Relaxed structures from a DFT study of the fcc Cu(111) / bcc Mo(001) junction

They can include metastable forms and reference structures, such as a clean host or a free molecule. Learned potentials proposed many of the starting structures, and made any amorphous part.

The stack (Cu41Mo35), relaxed in r2SCAN under constraints:
76
Lattice="4.4176 0 0 -2.2088 11.2587 0 0 0 34" pbc="T T F"
Cu 2.831 0 6.5
Cu 0.623 1.251 6.5
Cu 2.831 2.502 6.5
Cu 0.623 3.753 6.5
Cu 2.831 5.004 6.5
Cu 0.623 6.255 6.5
Cu 2.831 7.506 6.5
Cu 0.623 8.757 6.5
Cu -1.586 10.008 6.5
Cu 1.382 0 8.566
Cu 3.59 1.251 8.566
Cu 1.382 2.502 8.566
Cu 3.59 3.753 8.566
Cu 1.382 5.004 8.566
Cu -0.827 6.255 8.566
Cu 1.382 7.506 8.566
Cu -0.827 8.757 8.566
Cu 1.382 10.008 8.566
Cu 4.319 0.013 10.613
Cu 2.144 1.262 10.635
Cu -0.077 2.512 10.591
Cu 2.145 3.766 10.634
Cu -0.098 5.012 10.613
Cu 2.134 6.271 10.649
Cu -0.065 7.521 10.609
Cu 2.143 8.763 10.609
Cu -0.073 10.014 10.65
Cu 0.67 1.282 12.614
Cu 0.673 3.747 12.612
Cu 0.591 6.222 12.645
Cu -1.614 10.066 12.64
Cu 2.955 2.517 12.733
Cu -1.439 7.577 12.703
Cu 0.77 8.715 12.706
Cu 2.767 5.05 12.793
Cu 0.558 11.242 12.795
Cu 4.3 0.226 14.607
Cu 1.47 2.515 14.586
Cu -0.125 4.784 14.607
Cu 1.677 7.005 14.591
Cu -0.541 9.276 14.593
Mo 1.985 0.281 15.917
Mo 3.799 2.506 15.912
Mo 1.979 4.746 15.92
Mo -0.485 7.015 15.913
Mo 1.719 9.262 15.917
Mo 4.035 0.252 17.419
Mo 1.768 2.51 17.426
Mo -0.383 4.767 17.417
Mo 1.785 7.015 17.401
Mo -0.424 9.263 17.401
Mo 1.804 0.254 18.985
Mo -0.419 2.509 18.984
Mo 1.804 4.762 18.986
Mo -0.415 7.015 18.984
Mo 1.794 9.262 18.984
Mo 4.006 0.256 20.556
Mo 1.794 2.508 20.558
Mo -0.412 4.76 20.556
Mo 1.795 7.011 20.551
Mo -0.414 9.263 20.552
Mo 1.794 0.255 22.134
Mo -0.415 2.507 22.134
Mo 1.794 4.758 22.134
Mo -0.415 7.01 22.134
Mo 1.794 9.262 22.134
Mo 4.003 0.255 23.708
Mo 1.794 2.507 23.708
Mo -0.415 4.758 23.708
Mo 1.794 7.01 23.708
Mo -0.415 9.262 23.708
Mo 1.794 0.255 25.283
Mo -0.415 2.507 25.283
Mo 1.794 4.758 25.283
Mo -0.415 7.01 25.283
Mo 1.794 9.262 25.283

The stack (Cu41Mo34), relaxed in r2SCAN under constraints:
75
Lattice="4.4176 0 0 -2.2088 11.2587 0 0 0 34" pbc="T T F"
Cu 2.831 0 6.5
Cu 0.623 1.251 6.5
Cu 2.831 2.502 6.5
Cu 0.623 3.753 6.5
Cu 2.831 5.004 6.5
Cu 0.623 6.255 6.5
Cu 2.831 7.506 6.5
Cu 0.623 8.757 6.5
Cu -1.586 10.008 6.5
Cu 1.382 0 8.566
Cu 3.59 1.251 8.566
Cu 1.382 2.502 8.566
Cu 3.59 3.753 8.566
Cu 1.382 5.004 8.566
Cu -0.827 6.255 8.566
Cu 1.382 7.506 8.566
Cu -0.827 8.757 8.566
Cu 1.382 10.008 8.566
Cu 4.37 -0.001 10.585
Cu 2.16 1.268 10.587
Cu -0.08 2.529 10.645
Cu 2.108 3.761 10.643
Cu -0.072 5 10.638
Cu 2.15 6.263 10.599
Cu -0.07 7.526 10.64
Cu 2.107 8.763 10.643
Cu -0.082 9.995 10.642
Cu 0.752 1.264 12.583
Cu 0.737 6.259 12.617
Cu 0.751 11.253 12.58
Cu 2.834 2.562 12.714
Cu 2.886 4.985 12.665
Cu 2.888 7.533 12.666
Cu -1.584 9.956 12.713
Cu 0.619 3.723 12.905
Cu 0.62 8.794 12.904
Cu 3.751 1.31 14.478
Cu -0.677 6.256 14.533
Cu -0.662 11.2 14.478
Cu 1.531 5.067 14.761
Cu 1.531 7.447 14.758
Mo 1.526 2.229 15.485
Mo -0.688 3.835 15.536
Mo -0.686 8.677 15.536
Mo 1.533 10.283 15.487
Mo 3.738 1.757 17.096
Mo -0.685 6.255 17.085
Mo -0.681 10.754 17.097
Mo 1.523 4.049 17.176
Mo 1.523 8.463 17.175
Mo 1.527 1.755 18.621
Mo 1.525 6.255 18.649
Mo 1.527 10.755 18.621
Mo -0.683 4.019 18.667
Mo -0.683 8.491 18.667
Mo 3.737 1.754 20.229
Mo 1.527 3.998 20.244
Mo 1.526 8.512 20.244
Mo -0.682 10.757 20.229
Mo -0.683 6.255 20.263
Mo 1.527 1.751 21.8
Mo -0.681 4.003 21.8
Mo 1.527 6.255 21.8
Mo -0.681 8.507 21.8
Mo 1.527 10.758 21.8
Mo 3.736 1.751 23.375
Mo 1.527 4.003 23.375
Mo -0.681 6.255 23.375
Mo 1.527 8.507 23.375
Mo -0.681 10.758 23.375
Mo 1.527 1.751 24.949
Mo -0.681 4.003 24.949
Mo 1.527 6.255 24.949
Mo -0.681 8.507 24.949
Mo 1.527 10.758 24.949

The stack (Cu40Mo35), relaxed in r2SCAN under constraints:
75
Lattice="4.4176 0 0 -2.2088 11.2587 0 0 0 34" pbc="T T F"
Cu 2.831 0 6.5
Cu 0.623 1.251 6.5
Cu 2.831 2.502 6.5
Cu 0.623 3.753 6.5
Cu 2.831 5.004 6.5
Cu 0.623 6.255 6.5
Cu 2.831 7.506 6.5
Cu 0.623 8.757 6.5
Cu -1.586 10.008 6.5
Cu 1.382 0 8.566
Cu 3.59 1.251 8.566
Cu 1.382 2.502 8.566
Cu 3.59 3.753 8.566
Cu 1.382 5.004 8.566
Cu -0.827 6.255 8.566
Cu 1.382 7.506 8.566
Cu -0.827 8.757 8.566
Cu 1.382 10.008 8.566
Cu 4.362 0.034 10.597
Cu -0.057 4.988 10.597
Cu 2.155 6.255 10.603
Cu -0.099 7.518 10.614
Cu 2.11 8.763 10.613
Cu -0.054 10.026 10.603
Cu 2.141 1.284 10.665
Cu -0.096 2.511 10.684
Cu 2.139 3.739 10.665
Cu 2.973 0.03 12.639
Cu 2.974 4.989 12.641
Cu 0.703 6.264 12.572
Cu -1.506 10.013 12.573
Cu 0.699 1.302 12.739
Cu 0.698 3.718 12.742
Cu 2.767 7.575 12.72
Cu 0.558 8.702 12.724
Cu 2.932 2.508 13.078
Cu 1.507 5.078 14.511
Cu -0.676 6.445 14.527
Cu 1.533 9.842 14.528
Cu -0.702 11.209 14.51
Mo 1.457 2.515 15.318
Mo 3.699 0.909 15.482
Mo -0.716 4.122 15.483
Mo 1.514 7.322 15.593
Mo -0.695 8.966 15.594
Mo 1.491 0.317 17.14
Mo 1.493 4.712 17.14
Mo -0.706 6.98 17.169
Mo 1.501 9.307 17.17
Mo 3.69 2.514 17.32
Mo 3.703 0.254 18.697
Mo -0.714 4.775 18.697
Mo 1.498 7.014 18.695
Mo -0.711 9.274 18.696
Mo 1.491 2.514 18.76
Mo 1.495 0.254 20.302
Mo 3.702 2.515 20.337
Mo 1.495 4.776 20.303
Mo -0.713 7.018 20.286
Mo 1.495 9.27 20.286
Mo 3.704 0.263 21.864
Mo 1.495 2.515 21.864
Mo -0.714 4.767 21.864
Mo 1.495 7.019 21.864
Mo -0.714 9.27 21.864
Mo 1.495 0.263 23.438
Mo 3.704 2.515 23.438
Mo 1.495 4.767 23.438
Mo -0.714 7.019 23.438
Mo 1.495 9.27 23.438
Mo 3.704 0.263 25.013
Mo 1.495 2.515 25.013
Mo -0.714 4.767 25.013
Mo 1.495 7.019 25.013
Mo -0.714 9.27 25.013

The stack (Cu41Mo34), relaxed in r2SCAN under constraints:
75
Lattice="4.4176 0 0 -2.2088 11.2587 0 0 0 34" pbc="T T F"
Cu 2.831 0 6.5
Cu 0.623 1.251 6.5
Cu 2.831 2.502 6.5
Cu 0.623 3.753 6.5
Cu 2.831 5.004 6.5
Cu 0.623 6.255 6.5
Cu 2.831 7.506 6.5
Cu 0.623 8.757 6.5
Cu -1.586 10.008 6.5
Cu 1.382 0 8.566
Cu 3.59 1.251 8.566
Cu 1.382 2.502 8.566
Cu 3.59 3.753 8.566
Cu 1.382 5.004 8.566
Cu -0.827 6.255 8.566
Cu 1.382 7.506 8.566
Cu -0.827 8.757 8.566
Cu 1.382 10.008 8.566
Cu 4.353 0.02 10.596
Cu 2.134 1.28 10.625
Cu 2.141 3.746 10.623
Cu -0.063 5.011 10.613
Cu 2.14 6.275 10.629
Cu 2.135 8.741 10.619
Cu -0.064 10.001 10.592
Cu -0.09 2.508 10.651
Cu -0.09 7.511 10.654
Cu 2.848 0.009 12.59
Cu 2.861 5 12.62
Cu -1.566 9.992 12.585
Cu 0.745 1.302 12.717
Cu 0.701 3.726 12.669
Cu 0.699 6.275 12.677
Cu 0.75 8.698 12.708
Cu 2.956 2.468 12.895
Cu -1.46 7.535 12.904
Cu 4.255 0.043 14.489
Cu -0.154 4.987 14.545
Cu -0.161 9.931 14.488
Cu 2.056 3.798 14.766
Cu 2.058 6.179 14.767
Mo 2.057 0.956 15.493
Mo -0.145 2.569 15.542
Mo -0.142 7.404 15.545
Mo 2.061 9.017 15.493
Mo 4.269 0.489 17.102
Mo -0.145 4.987 17.09
Mo -0.15 9.483 17.102
Mo 2.064 2.779 17.179
Mo 2.064 7.195 17.181
Mo 2.061 0.487 18.626
Mo 2.061 9.486 18.627
Mo -0.146 2.751 18.671
Mo 2.063 4.986 18.653
Mo -0.146 7.223 18.672
Mo 4.271 0.486 20.234
Mo 2.062 2.73 20.248
Mo 2.062 7.244 20.249
Mo -0.148 9.488 20.234
Mo -0.146 4.986 20.268
Mo 2.061 0.484 21.806
Mo -0.147 2.735 21.806
Mo 2.061 4.987 21.806
Mo -0.147 7.239 21.806
Mo 2.061 9.491 21.806
Mo 4.27 0.484 23.38
Mo 2.061 2.735 23.38
Mo -0.147 4.987 23.38
Mo 2.061 7.239 23.38
Mo -0.147 9.491 23.38
Mo 2.061 0.484 24.955
Mo -0.147 2.735 24.955
Mo 2.061 4.987 24.955
Mo -0.147 7.239 24.955
Mo 2.061 9.491 24.955

The stack (Cu46Mo35), relaxed in r2SCAN under constraints:
81
Lattice="4.4176 0 0 -2.2088 11.2587 0 0 0 34" pbc="T T F"
Cu 2.831 0 6.5
Cu 0.623 1.251 6.5
Cu 2.831 2.502 6.5
Cu 0.623 3.753 6.5
Cu 2.831 5.004 6.5
Cu 0.623 6.255 6.5
Cu 2.831 7.506 6.5
Cu 0.623 8.757 6.5
Cu -1.586 10.008 6.5
Cu 1.382 0 8.566
Cu 3.59 1.251 8.566
Cu 1.382 2.502 8.566
Cu 3.59 3.753 8.566
Cu 1.382 5.004 8.566
Cu -0.827 6.255 8.566
Cu 1.382 7.506 8.566
Cu -0.827 8.757 8.566
Cu 1.382 10.008 8.566
Cu 4.319 0.01 10.607
Cu 2.152 1.259 10.639
Cu -0.079 2.509 10.583
Cu 2.153 3.763 10.639
Cu -0.099 5.009 10.609
Cu -0.063 7.523 10.604
Cu 2.145 8.755 10.603
Cu 2.146 6.259 10.65
Cu -0.061 10.02 10.65
Cu 0.664 1.275 12.593
Cu 0.667 3.741 12.592
Cu 0.613 6.226 12.615
Cu -1.592 10.052 12.611
Cu 2.937 2.511 12.746
Cu -1.457 7.557 12.694
Cu 0.753 8.723 12.702
Cu 2.791 5.036 12.857
Cu 0.583 11.244 12.855
Cu 0.037 0.175 14.634
Cu 1.412 2.5 14.611
Cu 0.039 4.826 14.634
Cu 1.646 7.006 14.619
Cu -0.589 9.242 14.618
Cu 3.668 2.497 15.648
Cu 2.202 0.247 15.676
Cu 2.204 4.744 15.679
Cu 1.646 9.235 15.748
Cu -0.542 7.019 15.752
Mo 4.243 0.287 17.233
Mo 1.618 2.494 17.226
Mo -0.173 4.707 17.233
Mo 1.744 6.962 17.233
Mo -0.474 9.291 17.233
Mo 1.868 0.243 18.729
Mo -0.406 2.496 18.742
Mo 1.87 4.751 18.728
Mo -0.393 7.006 18.702
Mo 1.813 9.246 18.702
Mo 4.049 0.241 20.296
Mo 1.829 2.497 20.297
Mo -0.368 4.752 20.295
Mo 1.83 7.003 20.296
Mo -0.379 9.25 20.295
Mo 1.836 0.244 21.866
Mo -0.374 2.497 21.871
Mo 1.836 4.751 21.865
Mo -0.375 7.001 21.859
Mo 1.834 9.251 21.858
Mo 4.044 0.246 23.441
Mo 1.835 2.497 23.441
Mo -0.374 4.749 23.441
Mo 1.835 7.001 23.441
Mo -0.374 9.252 23.441
Mo 1.835 0.246 25.015
Mo -0.374 2.497 25.015
Mo 1.835 4.749 25.015
Mo -0.374 7.001 25.015
Mo 1.835 9.252 25.015
Mo 4.044 0.246 26.59
Mo 1.835 2.497 26.59
Mo -0.374 4.749 26.59
Mo 1.835 7.001 26.59
Mo -0.374 9.252 26.59

The stack (Cu41Mo34), relaxed in r2SCAN under constraints:
75
Lattice="4.4176 0 0 -2.2088 11.2587 0 0 0 34" pbc="T T F"
Cu 2.831 0 6.5
Cu 0.623 1.251 6.5
Cu 2.831 2.502 6.5
Cu 0.623 3.753 6.5
Cu 2.831 5.004 6.5
Cu 0.623 6.255 6.5
Cu 2.831 7.506 6.5
Cu 0.623 8.757 6.5
Cu -1.586 10.008 6.5
Cu 1.382 0 8.566
Cu 3.59 1.251 8.566
Cu 1.382 2.502 8.566
Cu 3.59 3.753 8.566
Cu 1.382 5.004 8.566
Cu -0.827 6.255 8.566
Cu 1.382 7.506 8.566
Cu -0.827 8.757 8.566
Cu 1.382 10.008 8.566
Cu -0.059 2.485 10.593
Cu 2.161 3.756 10.597
Cu -0.086 5 10.614
Cu 2.123 6.275 10.613
Cu -0.048 7.52 10.596
Cu 2.15 8.791 10.594
Cu 4.309 0.007 10.674
Cu 2.131 1.238 10.673
Cu -0.079 10.039 10.677
Cu 0.746 3.713 12.586
Cu -1.463 7.559 12.585
Cu 0.657 1.196 12.721
Cu 2.982 2.485 12.654
Cu 2.762 5.098 12.695
Cu 0.553 6.173 12.689
Cu 0.773 8.784 12.655
Cu -1.552 10.076 12.728
Cu 2.875 0.005 13.314
Cu 1.526 2.439 14.533
Cu -0.628 4.027 14.49
Cu 1.577 7.235 14.488
Cu -0.68 8.823 14.534
Cu 1.503 0.002 15.507
Mo 3.725 1.829 15.649
Mo 1.563 4.741 15.625
Mo -0.651 6.522 15.624
Mo 1.52 9.433 15.649
Mo 1.545 2.2 17.171
Mo -0.661 4.464 17.163
Mo 1.546 6.801 17.163
Mo -0.666 9.064 17.173
Mo 3.742 0.002 17.294
Mo 1.544 4.504 18.722
Mo -0.664 6.76 18.722
Mo 1.537 0.003 18.787
Mo 3.75 2.257 18.759
Mo 1.539 9.006 18.759
Mo 1.543 2.266 20.326
Mo -0.665 4.504 20.308
Mo 1.543 6.759 20.308
Mo -0.667 8.998 20.326
Mo 3.75 0.003 20.359
Mo 1.543 0.003 21.898
Mo 3.752 2.254 21.898
Mo 1.543 4.506 21.898
Mo -0.666 6.758 21.898
Mo 1.543 9.01 21.898
Mo 3.752 0.003 23.472
Mo 1.543 2.254 23.472
Mo -0.666 4.506 23.472
Mo 1.543 6.758 23.472
Mo -0.666 9.01 23.472
Mo 1.543 0.003 25.047
Mo 3.752 2.254 25.047
Mo 1.543 4.506 25.047
Mo -0.666 6.758 25.047
Mo 1.543 9.01 25.047

The stack (Cu45Mo35), relaxed in r2SCAN under constraints:
80
Lattice="4.4176 0 0 -2.2088 11.2587 0 0 0 34" pbc="T T F"
Cu 2.831 0 6.5
Cu 0.623 1.251 6.5
Cu 2.831 2.502 6.5
Cu 0.623 3.753 6.5
Cu 2.831 5.004 6.5
Cu 0.623 6.255 6.5
Cu 2.831 7.506 6.5
Cu 0.623 8.757 6.5
Cu -1.586 10.008 6.5
Cu 1.382 0 8.566
Cu 3.59 1.251 8.566
Cu 1.382 2.502 8.566
Cu 3.59 3.753 8.566
Cu 1.382 5.004 8.566
Cu -0.827 6.255 8.566
Cu 1.382 7.506 8.566
Cu -0.827 8.757 8.566
Cu 1.382 10.008 8.566
Cu 4.348 0.008 10.641
Cu 2.139 1.259 10.61
Cu -0.06 2.514 10.606
Cu 2.139 3.771 10.612
Cu -0.077 5.018 10.647
Cu 2.13 6.267 10.642
Cu -0.067 7.51 10.617
Cu 2.146 8.767 10.612
Cu -0.072 10.015 10.621
Cu 2.908 2.516 12.625
Cu 0.703 8.764 12.65
Cu 2.859 0.011 12.691
Cu 0.694 1.265 12.691
Cu 0.698 3.768 12.683
Cu 2.855 5.019 12.725
Cu 0.664 6.267 12.743
Cu 2.913 7.521 12.677
Cu -1.52 10.016 12.713
Cu 3.639 1.277 14.689
Cu 1.523 2.528 14.727
Cu 3.667 3.74 14.688
Cu 1.505 7.561 14.726
Cu 1.407 10.037 14.725
Cu -0.857 6.258 14.829
Cu -0.674 8.755 14.753
Cu 1.342 0.02 14.911
Cu 1.323 5.034 14.928
Mo 0.214 2.413 16.927
Mo 2.956 0.132 16.966
Mo 2.903 4.643 16.987
Mo 0.461 6.968 16.998
Mo 2.458 9.072 16.953
Mo 0.529 0.139 18.471
Mo 2.676 2.393 18.484
Mo 0.519 4.649 18.471
Mo 2.692 6.891 18.478
Mo 0.461 9.147 18.488
Mo 2.705 0.14 20.046
Mo 0.491 2.393 20.039
Mo -1.723 9.148 20.049
Mo 2.707 4.643 20.053
Mo 0.492 6.895 20.063
Mo 0.493 0.142 21.615
Mo 2.699 2.391 21.617
Mo 0.495 4.644 21.617
Mo 2.7 6.895 21.623
Mo 0.488 9.148 21.622
Mo 2.701 0.141 23.192
Mo 0.492 2.393 23.192
Mo 2.701 4.644 23.192
Mo 0.492 6.896 23.192
Mo -1.717 9.148 23.192
Mo 0.492 0.141 24.767
Mo 2.701 2.393 24.767
Mo 0.492 4.644 24.767
Mo 2.701 6.896 24.767
Mo 0.492 9.148 24.767
Mo 2.701 0.141 26.342
Mo 0.492 2.393 26.342
Mo 2.701 4.644 26.342
Mo 0.492 6.896 26.342
Mo -1.717 9.148 26.342

One of the parted halves (Cu45), relaxed in r2SCAN with the first 18 atoms held:
45
Lattice="4.4176 0 0 -2.2088 11.2587 0 0 0 34" pbc="T T F"
Cu 2.831 0 6.5
Cu 0.623 1.251 6.5
Cu 2.831 2.502 6.5
Cu 0.623 3.753 6.5
Cu 2.831 5.004 6.5
Cu 0.623 6.255 6.5
Cu 2.831 7.506 6.5
Cu 0.623 8.757 6.5
Cu -1.586 10.008 6.5
Cu 1.382 0 8.566
Cu 3.59 1.251 8.566
Cu 1.382 2.502 8.566
Cu 3.59 3.753 8.566
Cu 1.382 5.004 8.566
Cu -0.827 6.255 8.566
Cu 1.382 7.506 8.566
Cu -0.827 8.757 8.566
Cu 1.382 10.008 8.566
Cu 2.136 1.247 10.624
Cu -0.073 2.498 10.624
Cu 2.136 3.749 10.624
Cu -0.072 5 10.624
Cu 2.136 6.251 10.624
Cu -0.073 7.502 10.623
Cu 2.136 8.753 10.623
Cu -0.072 10.004 10.623
Cu 2.136 11.255 10.624
Cu 0.682 1.244 12.683
Cu 2.891 2.495 12.683
Cu 0.681 3.746 12.683
Cu 2.89 4.997 12.683
Cu 0.682 6.248 12.683
Cu 2.89 7.499 12.683
Cu 0.682 8.75 12.683
Cu -1.527 10.001 12.683
Cu 0.682 11.252 12.683
Cu 3.65 1.237 14.725
Cu 1.441 2.488 14.725
Cu 3.65 3.739 14.726
Cu 1.441 4.989 14.725
Cu -0.768 6.24 14.725
Cu 1.441 7.492 14.725
Cu -0.767 8.743 14.725
Cu 1.441 9.993 14.725
Cu -0.767 11.244 14.725

One of the parted halves (Mo35), relaxed in r2SCAN with the first 15 atoms held:
35
Lattice="4.4176 0 0 -2.2088 11.2587 0 0 0 34" pbc="T T F"
Mo 1.527 1.751 21.8
Mo -0.681 4.003 21.8
Mo 1.527 6.255 21.8
Mo -0.681 8.507 21.8
Mo 1.527 10.758 21.8
Mo 3.736 1.751 23.375
Mo 1.527 4.003 23.375
Mo -0.681 6.255 23.375
Mo 1.527 8.507 23.375
Mo -0.681 10.758 23.375
Mo 1.527 1.751 24.949
Mo -0.681 4.003 24.949
Mo 1.527 6.255 24.949
Mo -0.681 8.507 24.949
Mo 1.527 10.758 24.949
Mo -0.667 4.294 15.616
Mo 1.531 6.002 15.628
Mo -0.683 8.758 15.629
Mo 1.532 10.468 15.617
Mo 1.51 1.75 15.671
Mo 3.736 1.751 17.026
Mo 1.529 3.955 17.056
Mo -0.681 6.27 17.08
Mo 1.529 8.491 17.08
Mo -0.68 10.806 17.056
Mo -0.681 4 18.639
Mo 1.528 10.761 18.639
Mo 1.527 1.751 18.695
Mo 1.527 6.243 18.658
Mo -0.681 8.517 18.658
Mo 3.736 1.751 20.219
Mo 1.529 3.999 20.219
Mo -0.681 6.261 20.232
Mo 1.528 8.5 20.232
Mo -0.682 10.762 20.22

One of the parted halves (Mo35, net moment 4.5 μB), relaxed in r2SCAN with the first 15 atoms held:
35
Lattice="4.4176 0 0 -2.2088 11.2587 0 0 0 34" pbc="T T F"
Mo 1.527 1.751 21.8
Mo -0.681 4.003 21.8
Mo 1.527 6.255 21.8
Mo -0.681 8.507 21.8
Mo 1.527 10.758 21.8
Mo 3.736 1.751 23.375
Mo 1.527 4.003 23.375
Mo -0.681 6.255 23.375
Mo 1.527 8.507 23.375
Mo -0.681 10.758 23.375
Mo 1.527 1.751 24.949
Mo -0.681 4.003 24.949
Mo 1.527 6.255 24.949
Mo -0.681 8.507 24.949
Mo 1.527 10.758 24.949
Mo -0.677 4.291 15.617
Mo 1.528 6.005 15.628
Mo -0.68 8.756 15.628
Mo 1.523 10.469 15.616
Mo 1.527 1.751 15.669
Mo 3.736 1.751 17.024
Mo 1.528 3.956 17.054
Mo -0.681 6.27 17.077
Mo 1.528 8.491 17.077
Mo -0.681 10.805 17.054
Mo -0.681 4 18.637
Mo 1.527 10.761 18.637
Mo 1.528 1.751 18.694
Mo 1.528 6.244 18.656
Mo -0.681 8.517 18.656
Mo 3.736 1.751 20.218
Mo 1.528 3.999 20.219
Mo -0.682 6.261 20.231
Mo 1.528 8.5 20.231
Mo -0.682 10.762 20.219
